Relaxed structures from a DFT study of a neutral Sb atom on Si's site in clean Si(001)-2×1, with its top layer of Sb

They can include metastable forms and reference structures, such as a clean host or a free molecule. Learned potentials proposed many of the starting structures, and made any amorphous part.

A slab (H32Sb17Si207), relaxed in r2SCAN+rVV10 with the first 64 atoms held:
256
Lattice="15.3748 0 0 0 15.3748 0 0 0 32.5" pbc="T T F"
H 1.133 1.922 6
H 2.711 1.922 6
H 4.977 1.922 6
H 6.554 1.922 6
H 8.82 1.922 6
H 10.398 1.922 6
H 12.664 1.922 6
H 14.242 1.922 6
H 1.133 5.766 6
H 2.711 5.766 6
H 4.977 5.766 6
H 6.554 5.766 6
H 8.82 5.766 6
H 10.398 5.766 6
H 12.664 5.766 6
H 14.242 5.766 6
H 1.133 9.609 6
H 2.711 9.609 6
H 4.977 9.609 6
H 6.554 9.609 6
H 8.82 9.609 6
H 10.398 9.609 6
H 12.664 9.609 6
H 14.242 9.609 6
H 1.133 13.453 6
H 2.711 13.453 6
H 4.977 13.453 6
H 6.554 13.453 6
H 8.82 13.453 6
H 10.398 13.453 6
H 12.664 13.453 6
H 14.242 13.453 6
Si 0 1.922 6.968
Si 3.844 1.922 6.968
Si 7.687 1.922 6.968
Si 11.531 1.922 6.968
Si 0 5.766 6.968
Si 3.844 5.766 6.968
Si 7.687 5.766 6.968
Si 11.531 5.766 6.968
Si 0 9.609 6.968
Si 3.844 9.609 6.968
Si 7.687 9.609 6.968
Si 11.531 9.609 6.968
Si 0 13.453 6.968
Si 3.844 13.453 6.968
Si 7.687 13.453 6.968
Si 11.531 13.453 6.968
Si 0 0 8.327
Si 3.844 0 8.327
Si 7.687 0 8.327
Si 11.531 0 8.327
Si 0 3.844 8.327
Si 3.844 3.844 8.327
Si 7.687 3.844 8.327
Si 11.531 3.844 8.327
Si 0 7.687 8.327
Si 3.844 7.687 8.327
Si 7.687 7.687 8.327
Si 11.531 7.687 8.327
Si 0 11.531 8.327
Si 3.844 11.531 8.327
Si 7.687 11.531 8.327
Si 11.531 11.531 8.327
Si 1.922 0 9.682
Si 5.766 0 9.686
Si 9.609 0 9.682
Si 13.453 0 9.684
Si 1.922 3.843 9.682
Si 5.766 3.843 9.687
Si 9.609 3.843 9.682
Si 13.453 3.843 9.687
Si 1.922 7.688 9.682
Si 5.766 7.687 9.687
Si 9.609 7.687 9.682
Si 13.453 7.687 9.687
Si 1.922 11.532 9.682
Si 5.766 11.532 9.687
Si 9.609 11.532 9.682
Si 13.453 11.532 9.687
Si 1.922 1.921 11.039
Si 5.766 1.921 11.048
Si 9.609 1.921 11.039
Si 13.453 1.919 11.046
Si 1.921 5.765 11.039
Si 5.766 5.765 11.048
Si 9.61 5.765 11.038
Si 13.453 5.765 11.047
Si 1.921 9.61 11.039
Si 5.765 9.609 11.048
Si 9.61 9.609 11.039
Si 13.453 9.609 11.047
Si 1.922 13.454 11.039
Si 5.765 13.454 11.048
Si 9.609 13.454 11.039
Si 13.453 13.455 11.046
Si 0.004 1.92 12.4
Si 3.838 1.92 12.403
Si 7.693 1.92 12.403
Si 11.527 1.917 12.4
Si 0.005 5.766 12.402
Si 3.838 5.764 12.401
Si 7.694 5.765 12.401
Si 11.526 5.764 12.402
Si 0.005 9.611 12.402
Si 3.837 9.61 12.401
Si 7.693 9.611 12.401
Si 11.526 9.609 12.402
Si 0.004 13.458 12.4
Si 3.838 13.454 12.403
Si 7.692 13.455 12.403
Si 11.527 13.455 12.4
Si 0.009 0.001 13.765
Si 3.835 0 13.766
Si 7.696 0 13.766
Si 11.522 -0.001 13.765
Si 0.005 3.841 13.757
Si 3.835 3.842 13.76
Si 7.697 3.843 13.761
Si 11.527 3.838 13.757
Si 0.007 7.689 13.761
Si 3.832 7.687 13.759
Si 7.698 7.688 13.759
Si 11.524 7.686 13.761
Si 0.004 11.536 13.757
Si 3.834 11.532 13.761
Si 7.696 11.533 13.761
Si 11.526 11.534 13.757
Si 1.922 0.001 15.145
Si 5.765 0 15.108
Si 9.608 -0.001 15.145
Si 13.453 0 15.106
Si 1.918 3.834 15.132
Si 5.766 3.838 15.102
Si 9.616 3.832 15.132
Si 13.453 3.841 15.104
Si 1.92 7.688 15.139
Si 5.765 7.687 15.097
Si 9.61 7.686 15.139
Si 13.453 7.687 15.105
Si 1.916 11.543 15.132
Si 5.765 11.537 15.102
Si 9.614 11.54 15.132
Si 13.452 11.534 15.104
Si 5.766 5.766 16.446
Si 5.765 9.609 16.446
Si 1.922 1.923 16.513
Si 5.766 1.922 16.461
Si 9.611 1.92 16.513
Si 13.453 1.922 16.458
Si 1.906 5.757 16.494
Si 9.626 5.754 16.493
Si 13.453 5.764 16.455
Si 1.905 9.621 16.493
Si 9.625 9.618 16.494
Si 13.452 9.611 16.455
Si 1.92 13.455 16.513
Si 5.765 13.453 16.461
Si 9.609 13.452 16.514
Si 13.452 13.453 16.458
Si 3.874 1.921 17.849
Si 7.659 1.916 17.848
Si 11.561 1.922 17.846
Si 15.346 1.921 17.845
Si 3.861 5.734 17.816
Si 7.671 5.725 17.814
Si 11.563 5.763 17.845
Si 15.343 5.761 17.845
Si 3.86 9.649 17.814
Si 7.67 9.642 17.815
Si 11.562 9.614 17.846
Si 15.342 9.613 17.845
Si 3.872 13.46 17.848
Si 7.657 13.453 17.849
Si 11.559 13.455 17.846
Si 15.345 13.453 17.846
Si 3.732 7.693 19.095
Si 7.799 7.682 19.093
Si 3.885 0.004 19.218
Si 11.571 0.001 19.208
Si 15.334 -0.001 19.206
Si 3.88 3.84 19.217
Si 7.654 3.834 19.219
Si 11.577 3.843 19.208
Si 15.331 3.842 19.209
Si 11.589 7.689 19.203
Si 15.317 7.687 19.201
Si 3.877 11.541 19.217
Si 7.651 11.535 19.219
Si 11.575 11.533 19.208
Si 15.329 11.532 19.209
Si 7.646 15.372 19.216
Si 1.919 0.001 20.486
Si 9.611 -0.001 20.486
Si 1.917 3.838 20.487
Si 9.618 3.835 20.488
Si 1.879 7.689 20.505
Si 9.65 7.685 20.505
Si 1.915 11.539 20.488
Si 9.616 11.537 20.488
Si 13.454 0 20.643
Si 5.767 0 20.661
Si 5.766 3.802 20.654
Si 13.453 3.843 20.653
Sb 5.767 7.688 20.68
Si 13.454 7.688 20.652
Si 13.451 11.532 20.653
Si 5.763 11.573 20.654
Si 1.92 1.919 21.817
Si 9.613 1.917 21.817
Si 1.921 5.755 21.816
Si 9.613 5.752 21.818
Si 1.918 9.622 21.817
Si 9.61 9.619 21.817
Si 1.918 13.458 21.817
Si 9.611 13.455 21.817
Si 13.454 1.917 22.039
Si 13.455 5.768 22.043
Si 13.451 9.608 22.043
Si 13.453 13.458 22.039
Si 5.767 1.905 22.07
Si 5.766 13.471 22.069
Si 5.77 5.596 22.196
Si 5.762 9.779 22.196
Si 0.103 1.922 23.272
Si 3.725 1.917 23.287
Si 7.807 1.924 23.287
Si 11.43 1.911 23.272
Si 3.698 5.744 23.328
Si 7.838 5.742 23.33
Si 0.107 5.766 23.279
Si 11.429 5.762 23.279
Si 0.103 9.615 23.279
Si 3.693 9.63 23.33
Si 7.834 9.635 23.329
Si 11.424 9.605 23.278
Si 0.102 13.461 23.272
Si 3.724 13.455 23.287
Si 7.806 13.454 23.286
Si 11.429 13.456 23.271
Sb 0.429 0.004 24.962
Sb 3.38 -0.001 24.974
Sb 8.14 0 24.97
Sb 0.413 3.84 24.965
Sb 3.362 3.818 24.998
Sb 8.185 3.818 25.004
Sb 11.135 3.833 24.961
Sb 0.441 7.691 24.963
Sb 3.397 7.687 24.996
Sb 8.127 7.688 24.991
Sb 11.081 7.683 24.966
Sb 0.408 11.542 24.964
Sb 11.131 11.535 24.961
Sb 3.356 11.558 25
Sb 8.181 11.558 25.002
Sb 11.091 15.371 24.965

A slab (H32Sb17Si207), relaxed in r2SCAN+rVV10 with the first 64 atoms held:
256
Lattice="15.3748 0 0 0 15.3748 0 0 0 32.5" pbc="T T F"
H 1.133 1.922 6
H 2.711 1.922 6
H 4.977 1.922 6
H 6.554 1.922 6
H 8.82 1.922 6
H 10.398 1.922 6
H 12.664 1.922 6
H 14.242 1.922 6
H 1.133 5.766 6
H 2.711 5.766 6
H 4.977 5.766 6
H 6.554 5.766 6
H 8.82 5.766 6
H 10.398 5.766 6
H 12.664 5.766 6
H 14.242 5.766 6
H 1.133 9.609 6
H 2.711 9.609 6
H 4.977 9.609 6
H 6.554 9.609 6
H 8.82 9.609 6
H 10.398 9.609 6
H 12.664 9.609 6
H 14.242 9.609 6
H 1.133 13.453 6
H 2.711 13.453 6
H 4.977 13.453 6
H 6.554 13.453 6
H 8.82 13.453 6
H 10.398 13.453 6
H 12.664 13.453 6
H 14.242 13.453 6
Si 0 1.922 6.968
Si 3.844 1.922 6.968
Si 7.687 1.922 6.968
Si 11.531 1.922 6.968
Si 0 5.766 6.968
Si 3.844 5.766 6.968
Si 7.687 5.766 6.968
Si 11.531 5.766 6.968
Si 0 9.609 6.968
Si 3.844 9.609 6.968
Si 7.687 9.609 6.968
Si 11.531 9.609 6.968
Si 0 13.453 6.968
Si 3.844 13.453 6.968
Si 7.687 13.453 6.968
Si 11.531 13.453 6.968
Si 0 0 8.327
Si 3.844 0 8.327
Si 7.687 0 8.327
Si 11.531 0 8.327
Si 0 3.844 8.327
Si 3.844 3.844 8.327
Si 7.687 3.844 8.327
Si 11.531 3.844 8.327
Si 0 7.687 8.327
Si 3.844 7.687 8.327
Si 7.687 7.687 8.327
Si 11.531 7.687 8.327
Si 0 11.531 8.327
Si 3.844 11.531 8.327
Si 7.687 11.531 8.327
Si 11.531 11.531 8.327
Si 1.922 0 9.679
Si 5.766 0 9.687
Si 9.609 0 9.681
Si 13.453 0 9.687
Si 1.922 3.843 9.682
Si 5.766 3.843 9.687
Si 9.609 3.843 9.682
Si 13.453 3.843 9.687
Si 1.922 7.687 9.681
Si 5.766 7.688 9.688
Si 9.609 7.687 9.682
Si 13.453 7.687 9.688
Si 1.922 11.532 9.682
Si 5.766 11.532 9.687
Si 9.609 11.532 9.682
Si 13.453 11.531 9.687
Si 1.922 1.92 11.036
Si 5.766 1.922 11.049
Si 9.609 1.921 11.039
Si 13.453 1.921 11.049
Si 1.922 5.765 11.037
Si 5.765 5.765 11.048
Si 9.609 5.765 11.038
Si 13.454 5.765 11.048
Si 1.922 9.609 11.037
Si 5.765 9.61 11.048
Si 9.609 9.609 11.039
Si 13.453 9.609 11.048
Si 1.922 13.455 11.036
Si 5.766 13.454 11.049
Si 9.609 13.454 11.039
Si 13.452 13.453 11.049
Si 0.008 1.919 12.4
Si 3.836 1.918 12.4
Si 7.694 1.921 12.403
Si 11.525 1.92 12.403
Si 0.007 5.765 12.402
Si 3.837 5.764 12.402
Si 7.693 5.765 12.401
Si 11.526 5.764 12.402
Si 0.007 9.61 12.402
Si 3.837 9.61 12.401
Si 7.693 9.611 12.401
Si 11.525 9.61 12.402
Si 0.007 13.457 12.4
Si 3.836 13.456 12.4
Si 7.694 13.455 12.403
Si 11.524 13.453 12.403
Si 0.01 0 13.764
Si 3.834 0 13.764
Si 7.697 0.001 13.765
Si 11.522 -0.001 13.765
Si 0.015 3.84 13.757
Si 3.83 3.839 13.757
Si 7.697 3.844 13.762
Si 11.522 3.842 13.762
Si 0.012 7.688 13.761
Si 3.832 7.687 13.76
Si 7.695 7.688 13.759
Si 11.524 7.686 13.759
Si 0.014 11.535 13.757
Si 3.829 11.534 13.757
Si 7.696 11.533 13.762
Si 11.521 11.531 13.762
Si 1.922 0 15.144
Si 5.766 0 15.105
Si 9.609 0 15.145
Si 13.453 0 15.105
Si 1.923 3.841 15.143
Si 5.76 3.834 15.094
Si 9.61 3.84 15.143
Si 13.459 3.833 15.094
Si 1.922 7.687 15.144
Si 5.764 7.688 15.1
Si 9.609 7.687 15.136
Si 13.455 7.687 15.1
Si 1.921 11.534 15.143
Si 5.759 11.541 15.094
Si 9.608 11.534 15.143
Si 13.458 11.541 15.094
Si 5.749 5.756 16.438
Si 13.47 5.755 16.438
Si 5.748 9.62 16.438
Si 13.469 9.619 16.438
Si 1.922 1.921 16.513
Si 5.764 1.921 16.457
Si 9.61 1.922 16.515
Si 13.456 1.92 16.457
Si 1.923 5.764 16.51
Si 9.61 5.769 16.505
Si 1.921 9.611 16.51
Si 9.609 9.606 16.505
Si 1.921 13.454 16.513
Si 5.763 13.455 16.457
Si 9.609 13.453 16.515
Si 13.454 13.454 16.457
Si 3.873 1.921 17.846
Si 7.657 1.918 17.845
Si 11.562 1.92 17.845
Si 15.346 1.918 17.846
Si 7.643 5.734 17.817
Si 11.576 5.736 17.817
Si 3.872 5.763 17.845
Si 15.348 5.759 17.845
Si 3.87 9.615 17.845
Si 7.642 9.639 17.817
Si 11.575 9.641 17.817
Si 15.347 9.612 17.845
Si 3.872 13.457 17.846
Si 7.656 13.455 17.845
Si 11.561 13.457 17.845
Si 15.345 13.454 17.846
Si 7.481 7.687 19.108
Si 11.738 7.688 19.109
Si 3.885 0.002 19.21
Si 7.643 -0.001 19.213
Si 11.576 0.001 19.213
Si 3.883 3.843 19.207
Si 7.636 3.836 19.214
Si 11.585 3.839 19.214
Si 15.337 3.839 19.207
Si 3.868 7.689 19.201
Si 15.35 7.685 19.201
Si 3.882 11.536 19.207
Si 7.634 11.536 19.214
Si 11.583 11.538 19.214
Si 15.336 11.532 19.207
Si 15.333 15.373 19.21
Si 1.922 0 20.484
Si 9.609 0 20.482
Si 1.923 3.841 20.484
Si 9.611 3.798 20.472
Si 1.922 7.687 20.488
Sb 9.609 7.687 20.506
Si 1.921 11.534 20.484
Si 9.609 11.577 20.472
Si 5.764 0.001 20.655
Si 13.454 -0.001 20.656
Si 5.759 3.836 20.656
Si 13.462 3.835 20.657
Si 5.72 7.688 20.675
Si 13.498 7.687 20.675
Si 5.757 11.54 20.656
Si 13.461 11.539 20.656
Si 1.922 1.92 21.811
Si 9.61 1.902 21.824
Si 1.923 5.763 21.808
Si 1.92 9.612 21.808
Si 1.921 13.454 21.811
Si 9.609 13.472 21.824
Si 9.612 5.593 21.947
Si 9.607 9.782 21.947
Si 5.762 1.919 22.054
Si 13.459 1.917 22.054
Si 5.753 5.753 22.052
Si 13.467 5.752 22.053
Si 5.752 9.623 22.053
Si 13.466 9.621 22.053
Si 5.76 13.457 22.054
Si 13.457 13.456 22.054
Si 0.117 1.921 23.277
Si 3.729 1.919 23.277
Si 7.795 1.922 23.281
Si 11.426 1.917 23.281
Si 7.758 5.746 23.329
Si 11.463 5.742 23.331
Si 0.123 5.765 23.28
Si 3.723 5.761 23.279
Si 0.121 9.613 23.28
Si 3.721 9.611 23.279
Si 7.756 9.632 23.331
Si 11.461 9.628 23.33
Si 0.115 13.457 23.277
Si 3.727 13.452 23.277
Si 7.793 13.458 23.28
Si 11.424 13.452 23.281
Sb 0.449 0.001 24.964
Sb 8.135 0.002 24.965
Sb 0.449 3.842 24.963
Sb 3.396 3.839 24.963
Sb 8.13 3.817 25
Sb 11.092 3.812 25
Sb 0.449 7.689 24.963
Sb 3.397 7.686 24.961
Sb 8.138 7.688 24.979
Sb 11.082 7.686 24.98
Sb 0.446 11.536 24.963
Sb 3.393 11.533 24.964
Sb 8.126 11.562 25
Sb 11.088 11.558 25
Sb 3.397 15.373 24.963
Sb 11.085 15.373 24.966

A slab (H32Sb17Si207), relaxed in r2SCAN+rVV10 with the first 64 atoms held:
256
Lattice="15.3748 0 0 0 15.3748 0 0 0 32.5" pbc="T T F"
H 1.133 1.922 6
H 2.711 1.922 6
H 4.977 1.922 6
H 6.554 1.922 6
H 8.82 1.922 6
H 10.398 1.922 6
H 12.664 1.922 6
H 14.242 1.922 6
H 1.133 5.766 6
H 2.711 5.766 6
H 4.977 5.766 6
H 6.554 5.766 6
H 8.82 5.766 6
H 10.398 5.766 6
H 12.664 5.766 6
H 14.242 5.766 6
H 1.133 9.609 6
H 2.711 9.609 6
H 4.977 9.609 6
H 6.554 9.609 6
H 8.82 9.609 6
H 10.398 9.609 6
H 12.664 9.609 6
H 14.242 9.609 6
H 1.133 13.453 6
H 2.711 13.453 6
H 4.977 13.453 6
H 6.554 13.453 6
H 8.82 13.453 6
H 10.398 13.453 6
H 12.664 13.453 6
H 14.242 13.453 6
Si 0 1.922 6.968
Si 3.844 1.922 6.968
Si 7.687 1.922 6.968
Si 11.531 1.922 6.968
Si 0 5.766 6.968
Si 3.844 5.766 6.968
Si 7.687 5.766 6.968
Si 11.531 5.766 6.968
Si 0 9.609 6.968
Si 3.844 9.609 6.968
Si 7.687 9.609 6.968
Si 11.531 9.609 6.968
Si 0 13.453 6.968
Si 3.844 13.453 6.968
Si 7.687 13.453 6.968
Si 11.531 13.453 6.968
Si 0 0 8.327
Si 3.844 0 8.327
Si 7.687 0 8.327
Si 11.531 0 8.327
Si 0 3.844 8.327
Si 3.844 3.844 8.327
Si 7.687 3.844 8.327
Si 11.531 3.844 8.327
Si 0 7.687 8.327
Si 3.844 7.687 8.327
Si 7.687 7.687 8.327
Si 11.531 7.687 8.327
Si 0 11.531 8.327
Si 3.844 11.531 8.327
Si 7.687 11.531 8.327
Si 11.531 11.531 8.327
Si 5.766 -0.001 9.688
Si 1.921 3.843 9.682
Si 5.766 3.843 9.687
Si 9.609 3.842 9.682
Si 13.453 3.843 9.687
Si 1.921 7.688 9.682
Si 5.765 7.689 9.687
Si 9.609 7.689 9.682
Si 13.453 7.688 9.687
Si 1.921 11.534 9.681
Si 5.766 11.533 9.688
Si 9.609 11.533 9.683
Si 13.454 11.534 9.686
Si 1.921 15.372 9.681
Si 9.609 15.373 9.682
Si 13.454 15.372 9.686
Si 1.917 1.918 11.034
Si 5.765 1.92 11.048
Si 9.61 1.92 11.038
Si 13.459 1.918 11.044
Si 1.919 5.766 11.038
Si 5.763 5.766 11.047
Si 9.611 5.765 11.037
Si 13.455 5.766 11.048
Si 1.916 9.614 11.034
Si 5.764 9.611 11.048
Si 9.609 9.611 11.038
Si 13.457 9.613 11.044
Si 1.921 13.453 11.041
Si 9.609 13.453 11.042
Si 5.765 13.453 11.052
Si 13.453 13.453 11.051
Si 0.007 1.92 12.405
Si 3.832 1.911 12.394
Si 7.694 1.918 12.403
Si 11.532 1.91 12.394
Si 0.006 5.766 12.407
Si 3.836 5.766 12.401
Si 7.693 5.766 12.397
Si 11.527 5.765 12.401
Si 0.006 9.613 12.405
Si 3.83 9.62 12.394
Si 7.692 9.615 12.403
Si 11.531 9.619 12.394
Si 0.006 13.454 12.406
Si 3.837 13.453 12.406
Si 7.693 13.454 12.406
Si 11.525 13.452 12.405
Si 3.817 3.833 13.748
Si 11.54 3.832 13.747
Si 3.816 7.698 13.748
Si 11.539 7.697 13.748
Si 0.01 0 13.767
Si 3.832 -0.001 13.768
Si 7.696 0 13.769
Si 0.01 3.842 13.765
Si 7.697 3.845 13.757
Si 0.009 7.691 13.765
Si 7.696 7.688 13.757
Si 0.009 11.533 13.767
Si 3.831 11.533 13.767
Si 7.696 11.532 13.769
Si 11.524 11.531 13.767
Si 11.525 15.372 13.767
Si 1.921 -0.001 15.15
Si 1.92 3.841 15.149
Si 5.751 3.811 15.077
Si 9.625 3.808 15.115
Si 13.456 3.839 15.109
Si 1.918 7.692 15.15
Si 5.75 7.723 15.077
Si 9.624 7.721 15.116
Si 13.456 7.692 15.11
Si 1.92 11.534 15.15
Si 5.763 11.535 15.108
Si 9.61 11.534 15.147
Si 13.453 11.533 15.11
Si 5.764 15.372 15.109
Si 9.61 15.371 15.146
Si 13.454 15.373 15.11
Si 5.599 5.768 16.348
Si 9.774 5.764 16.4
Si 1.919 1.921 16.519
Si 5.756 1.916 16.467
Si 9.617 1.914 16.521
Si 13.457 1.919 16.462
Si 1.904 5.766 16.514
Si 13.472 5.765 16.456
Si 1.917 9.613 16.519
Si 5.755 9.617 16.467
Si 9.616 9.617 16.521
Si 13.455 9.612 16.462
Si 1.921 13.454 16.521
Si 5.763 13.454 16.466
Si 9.611 13.452 16.52
Si 13.453 13.453 16.464
Si 7.658 1.878 17.843
Si 7.656 9.653 17.843
Si 3.866 1.917 17.856
Si 11.567 1.916 17.853
Si 15.345 1.92 17.855
Si 3.83 5.769 17.871
Sb 7.657 5.765 17.858
Si 11.605 5.767 17.868
Si 15.345 5.764 17.86
Si 3.865 9.618 17.856
Si 11.566 9.617 17.853
Si 15.344 9.611 17.855
Si 3.871 13.456 17.855
Si 7.657 13.452 17.851
Si 11.562 13.455 17.852
Si 15.344 13.452 17.854
Si 3.884 -0.002 19.222
Si 3.881 3.837 19.218
Si 11.58 3.835 19.215
Si 15.334 3.839 19.218
Si 3.879 7.7 19.221
Si 11.58 7.698 19.216
Si 15.332 7.69 19.216
Si 3.882 11.538 19.221
Si 7.643 11.549 19.23
Si 11.573 11.536 19.217
Si 15.331 11.531 19.218
Si 7.645 15.355 19.227
Si 11.575 15.372 19.219
Si 15.333 15.373 19.216
Si 7.647 3.676 19.344
Si 7.644 7.853 19.342
Si 1.919 0 20.493
Si 1.92 3.842 20.497
Si 9.645 3.828 20.531
Si 1.916 7.691 20.497
Si 9.642 7.703 20.529
Si 1.919 11.534 20.494
Si 9.613 11.534 20.495
Si 9.612 15.372 20.494
Si 13.455 0 20.66
Si 5.729 3.828 20.704
Si 13.455 3.841 20.664
Si 5.729 7.707 20.705
Si 13.456 7.69 20.663
Si 5.758 11.536 20.668
Si 13.451 11.533 20.661
Si 5.762 15.373 20.668
Si 1.922 1.918 21.823
Si 9.622 1.902 21.844
Si 1.921 5.767 21.819
Si 9.606 5.766 21.832
Si 1.92 9.614 21.823
Si 9.621 9.628 21.844
Si 1.919 13.454 21.821
Si 9.61 13.453 21.825
Si 5.753 1.903 22.085
Si 13.454 1.919 22.057
Si 5.763 5.767 22.074
Si 13.452 5.766 22.053
Si 5.752 9.631 22.086
Si 13.453 9.613 22.057
Si 5.76 13.454 22.066
Si 13.451 13.454 22.054
Si 0.109 1.925 23.282
Si 3.72 1.909 23.303
Si 7.799 1.923 23.292
Si 11.433 1.907 23.302
Si 0.108 5.767 23.281
Si 3.725 5.767 23.29
Si 7.797 5.767 23.296
Si 11.425 5.766 23.286
Si 0.107 9.616 23.282
Si 3.718 9.616 23.302
Si 7.798 9.617 23.293
Si 11.433 9.614 23.301
Si 0.105 13.455 23.28
Si 3.725 13.454 23.29
Si 7.797 13.453 23.286
Si 11.423 13.454 23.285
Sb 0.423 0.001 24.966
Sb 0.444 3.846 24.968
Sb 3.396 3.844 24.974
Sb 8.142 3.843 24.978
Sb 11.096 3.842 24.97
Sb 0.43 7.69 24.964
Sb 3.381 7.687 24.979
Sb 8.131 7.692 24.975
Sb 11.083 7.685 24.975
Sb 0.432 11.537 24.97
Sb 3.384 11.539 24.982
Sb 8.145 11.537 24.978
Sb 11.101 11.539 24.979
Sb 3.373 15.366 24.986
Sb 8.13 15.373 24.974
Sb 11.083 15.363 24.986
